Relaxed structures from a DFT study of the aqueous cleavage of the Si-N bond of Si(OH)3-NHSiH3 (a cluster model of silicon nitride) by water (helped by F⁻); 3 further explicit waters

They can include metastable forms and fragments. Learned potentials proposed many of the starting structures.

The reactants' complex (1 F, 15 H, 1 N, 7 O and 2 Si atoms, charge -1, singlet), relaxed in B3LYP-D4 in a continuum of water:
26
pbc="F F F"
O -0.437 -1.418 0.254
Si -1.415 -0.126 0.103
O -1.244 0.591 -1.392
O -1.122 1.083 1.16
N -2.987 -0.752 0.338
Si -3.463 -2.372 0.725
O 1.094 2.078 -1.895
F 2.07 -1.205 0.161
O 1.094 2.545 0.832
O 2.851 0.646 1.79
O 2.846 -0.053 -2.022
H 0.569 -1.321 0.211
H -1.409 0.031 -2.166
H -0.31 1.654 1.044
H -3.755 -0.085 0.252
H -4.942 -2.384 0.844
H -2.875 -2.842 2.006
H -3.061 -3.344 -0.325
H 1.766 1.359 -1.986
H 0.245 1.595 -1.803
H 1.766 1.92 1.201
H 1.187 2.464 -0.148
H 2.557 -0.11 1.205
H 2.614 0.379 2.69
H 3.776 0.19 -1.901
H 2.585 -0.523 -1.179

The products' complex (1 F, 15 H, 1 N, 7 O and 2 Si atoms, charge -1, singlet), relaxed in B3LYP-D4 in a continuum of water:
26
pbc="F F F"
O 0.702 1.318 1.97
Si 0.669 0.235 0.757
O -0.77 -0.534 0.758
O 0.756 0.966 -0.735
N -1.383 3.112 2.03
Si -1.912 3.499 0.408
O 0.659 -4.209 -0.143
F 2.45 -2.458 -0.795
O -1.137 -2.373 -1.177
O 0.991 -1.231 -2.615
O 1.954 -0.732 0.996
H -0.052 1.981 2.01
H -0.95 -1.213 0.049
H -1.015 3.902 2.566
H -2.083 2.645 2.613
H -2.363 2.24 -0.226
H -3.025 4.485 0.354
H -0.75 4.06 -0.318
H 1.402 -3.59 -0.399
H 1.529 1.524 -0.91
H -0.621 -3.127 -0.804
H -0.51 -1.985 -1.831
H 0.889 -0.364 -2.176
H 1.601 -1.723 -2.003
H 0.796 -5.008 -0.673
H 2.174 -1.423 0.291

An intermediate (1 F, 15 H, 1 N, 7 O and 2 Si atoms, charge -1, singlet), relaxed in B3LYP-D4 in a continuum of water:
26
pbc="F F F"
O -0.14 -0.35 2.038
Si -0.683 -0.571 0.463
O -1.792 -1.799 0.195
O -0.302 0.48 -0.681
N -2.265 0.557 1.017
Si -1.926 2.311 0.845
O 1.917 1.775 -0.484
F 0.765 -2.98 -1.917
O 0.729 -1.786 0.152
O 0.323 -0.579 -3.06
O 3.087 -0.497 0.388
H 0.65 -0.854 2.276
H -1.421 -2.666 -0.019
H -2.569 0.312 1.965
H -3.049 0.294 0.408
H -2.161 2.716 -0.552
H -0.562 2.612 1.314
H -2.895 3.022 1.719
H 1.807 2.438 0.213
H 1.015 1.298 -0.548
H 0.739 -2.336 -0.787
H 1.627 -1.36 0.227
H 0.508 -1.505 -2.781
H 0.082 -0.142 -2.194
H 3.741 -0.784 -0.267
H 2.772 0.393 0.071
